Relaxed structures: Fm-3m TiN(100) on Fm-3m BaS(100)

9 cells of TiN(100) on 4 of BaS(100), with [01-1] along [011]; the film is strained by +0.6% and +0.6% in the plane and +0.0% along its normal. The learned potential PET-MAD placed the film on the substrate, for up to three pairs of terminations. DFT then relaxed up to 6 Å on each side of the interface, with the rest of the substrate held and the rest of the film rigid, and the same atoms of each slab alone.

The interface (24 Ba, 54 N, 24 S and 54 Ti atoms), relaxed in r2SCAN+rVV10:
156
Lattice="9.034 0 0 0 9.034 0 0 0 43.2" pbc="T T F"
S 0.002 0.002 6.886
S 4.519 0.002 6.886
Ba 2.262 2.259 6.88
Ba 6.779 2.259 6.88
S 0.002 4.519 6.886
S 4.519 4.519 6.886
Ba 2.262 6.776 6.88
Ba 6.779 6.776 6.88
Ba 0.004 0.004 10.02
Ba 4.521 0.004 10.02
S 2.26 2.264 10.012
S 6.777 2.264 10.012
Ba 0.004 4.521 10.02
Ba 4.521 4.521 10.02
S 2.26 6.781 10.012
S 6.777 6.781 10.012
S 0 0 13.229
S 4.517 0 13.229
Ba 2.259 2.259 13.229
Ba 6.775 2.259 13.229
S 0 4.517 13.229
S 4.517 4.517 13.229
Ba 2.259 6.775 13.229
Ba 6.775 6.775 13.229
Ba 0 0 16.423
Ba 4.517 0 16.423
S 2.259 2.259 16.423
S 6.775 2.259 16.423
Ba 0 4.517 16.423
Ba 4.517 4.517 16.423
S 2.259 6.775 16.423
S 6.775 6.775 16.423
S 0.002 0.003 19.546
S 4.519 0.003 19.623
Ba 2.252 2.252 19.622
Ba 6.786 2.252 19.622
S 0.003 4.518 19.622
Ba 2.253 6.785 19.621
Ba 6.785 6.785 19.62
S 4.518 4.518 19.681
Ba 0.004 0.004 22.701
Ba 4.521 0.005 22.782
S 2.213 2.214 22.805
S 6.829 2.215 22.801
Ba 0.004 4.52 22.782
Ba 4.521 4.52 22.781
S 2.215 6.828 22.797
S 6.827 6.827 22.793
N 0.019 0.035 25.577
N 3.067 0.035 25.666
N 6.008 0.035 25.669
Ti 1.587 1.602 25.727
Ti 7.486 1.602 25.731
N 0.019 3.084 25.665
N 0.019 6.024 25.67
Ti 1.586 7.502 25.736
Ti 7.487 7.503 25.741
N 3.063 3.08 25.776
N 6.012 3.08 25.779
N 3.063 6.029 25.782
N 6.012 6.029 25.785
Ti 4.538 1.581 25.912
Ti 1.565 4.555 25.913
Ti 7.509 4.555 25.916
Ti 4.538 7.525 25.917
Ti 4.538 4.554 26.011
Ti 0.021 0.038 27.757
Ti 2.988 0.038 27.847
Ti 6.085 0.038 27.849
N 1.515 1.532 27.776
N 4.537 1.536 27.848
N 7.56 1.532 27.778
Ti 0.021 3.004 27.846
N 1.52 4.553 27.849
N 7.554 4.553 27.85
Ti 0.021 6.101 27.85
N 1.515 7.576 27.779
N 7.559 7.576 27.781
Ti 2.994 3.01 27.915
Ti 6.079 3.01 27.916
N 4.537 4.553 27.912
Ti 2.994 6.095 27.918
Ti 6.079 6.095 27.919
N 4.537 7.571 27.851
N 0.021 0.037 29.928
Ti 1.526 1.542 29.913
Ti 4.538 1.548 29.932
Ti 7.549 1.542 29.913
Ti 1.532 4.554 29.932
Ti 7.543 4.554 29.933
Ti 1.526 7.565 29.913
Ti 4.538 7.559 29.933
Ti 7.549 7.565 29.913
N 3.031 0.037 29.955
N 6.044 0.037 29.956
N 0.021 3.047 29.955
N 3.029 3.045 29.982
N 6.046 3.045 29.983
Ti 4.538 4.554 29.964
N 0.021 6.06 29.956
N 3.029 6.062 29.984
N 6.046 6.062 29.985
N 1.528 1.542 32.025
N 4.539 1.542 32.025
N 7.551 1.542 32.025
N 1.528 4.553 32.025
N 4.539 4.553 32.025
N 7.551 4.553 32.025
N 1.528 7.564 32.025
N 4.539 7.564 32.025
N 7.551 7.564 32.025
Ti 0.02 0.037 32.054
Ti 3.031 0.037 32.054
Ti 6.042 0.037 32.054
Ti 0.02 3.049 32.054
Ti 3.031 3.049 32.054
Ti 6.042 3.049 32.054
Ti 0.02 6.06 32.054
Ti 3.031 6.06 32.054
Ti 6.042 6.06 32.054
Ti 1.526 1.541 34.13
Ti 4.538 1.541 34.13
Ti 7.549 1.541 34.13
Ti 1.526 4.552 34.13
Ti 4.538 4.552 34.13
Ti 7.549 4.552 34.13
Ti 1.526 7.564 34.13
Ti 4.538 7.564 34.13
Ti 7.549 7.564 34.13
N 0.023 0.036 34.15
N 3.034 0.036 34.15
N 6.045 0.036 34.15
N 0.023 3.047 34.15
N 3.034 3.047 34.15
N 6.045 3.047 34.15
N 0.023 6.058 34.15
N 3.034 6.058 34.15
N 6.045 6.058 34.15
Ti 0.023 0.035 36.125
Ti 3.034 0.035 36.125
Ti 6.045 0.035 36.125
Ti 0.023 3.046 36.125
Ti 3.034 3.046 36.125
Ti 6.045 3.046 36.125
Ti 0.023 6.058 36.125
Ti 3.034 6.058 36.125
Ti 6.045 6.058 36.125
N 1.53 1.543 36.301
N 4.541 1.543 36.301
N 7.553 1.543 36.301
N 1.53 4.554 36.301
N 4.541 4.554 36.301
N 7.553 4.554 36.301
N 1.53 7.565 36.301
N 4.541 7.565 36.301
N 7.553 7.565 36.301

The strained slab of Fm-3m TiN(100) alone (54 N and 54 Ti atoms), relaxed in r2SCAN+rVV10:
108
Lattice="9.034 0 0 0 9.034 0 0 0 24" pbc="T T F"
N 0.021 0.036 6.717
N 3.032 0.035 6.716
N 6.044 0.036 6.716
N 0.021 3.047 6.716
N 3.032 3.047 6.716
N 6.044 3.047 6.716
N 0.021 6.058 6.716
N 3.032 6.058 6.716
N 6.044 6.058 6.716
Ti 1.527 1.541 6.88
Ti 4.538 1.541 6.88
Ti 7.549 1.541 6.88
Ti 1.527 4.553 6.88
Ti 4.538 4.553 6.88
Ti 7.549 4.552 6.88
Ti 1.527 7.564 6.88
Ti 4.538 7.564 6.88
Ti 7.549 7.564 6.88
N 1.527 1.541 8.84
N 4.538 1.541 8.84
N 7.549 1.542 8.84
N 1.527 4.553 8.84
N 4.538 4.553 8.84
N 7.549 4.552 8.84
N 1.527 7.564 8.84
N 4.538 7.564 8.84
N 7.549 7.564 8.84
Ti 0.021 0.035 8.902
Ti 3.032 0.036 8.902
Ti 6.044 0.035 8.902
Ti 0.021 3.047 8.902
Ti 3.032 3.047 8.902
Ti 6.043 3.047 8.902
Ti 0.021 6.059 8.902
Ti 3.032 6.058 8.902
Ti 6.044 6.058 8.902
Ti 1.527 1.541 10.942
Ti 4.538 1.541 10.942
Ti 7.55 1.541 10.942
Ti 1.527 4.553 10.942
Ti 4.538 4.553 10.942
Ti 7.55 4.553 10.942
Ti 1.527 7.564 10.942
Ti 4.538 7.564 10.942
Ti 7.55 7.564 10.942
N 0.021 0.036 10.984
N 3.033 0.036 10.984
N 6.044 0.036 10.984
N 0.021 3.047 10.984
N 3.033 3.047 10.984
N 6.044 3.047 10.984
N 0.021 6.058 10.984
N 3.033 6.059 10.984
N 6.044 6.058 10.984
N 1.528 1.541 13.042
N 4.54 1.541 13.042
N 7.551 1.541 13.042
N 1.528 4.552 13.042
N 4.54 4.552 13.042
N 7.551 4.552 13.042
N 1.528 7.563 13.042
N 4.54 7.563 13.042
N 7.551 7.563 13.042
Ti 0.02 0.036 13.07
Ti 3.032 0.036 13.07
Ti 6.043 0.036 13.07
Ti 0.02 3.047 13.07
Ti 3.032 3.047 13.07
Ti 6.043 3.047 13.07
Ti 0.02 6.059 13.07
Ti 3.032 6.059 13.07
Ti 6.043 6.059 13.07
Ti 1.527 1.54 15.147
Ti 4.538 1.54 15.147
Ti 7.55 1.54 15.147
Ti 1.527 4.551 15.147
Ti 4.538 4.551 15.147
Ti 7.55 4.551 15.147
Ti 1.527 7.563 15.147
Ti 4.538 7.563 15.147
Ti 7.55 7.563 15.147
N 0.023 0.035 15.167
N 3.034 0.035 15.167
N 6.046 0.035 15.167
N 0.023 3.046 15.167
N 3.034 3.046 15.167
N 6.046 3.046 15.167
N 0.023 6.057 15.167
N 3.034 6.057 15.167
N 6.046 6.057 15.167
Ti 0.023 0.034 17.142
Ti 3.035 0.034 17.142
Ti 6.046 0.034 17.142
Ti 0.023 3.045 17.142
Ti 3.035 3.045 17.142
Ti 6.046 3.045 17.142
Ti 0.023 6.056 17.142
Ti 3.035 6.056 17.142
Ti 6.046 6.056 17.142
N 1.53 1.542 17.317
N 4.542 1.542 17.317
N 7.553 1.542 17.317
N 1.53 4.553 17.317
N 4.542 4.553 17.317
N 7.553 4.553 17.317
N 1.53 7.564 17.317
N 4.542 7.564 17.317
N 7.553 7.564 17.317
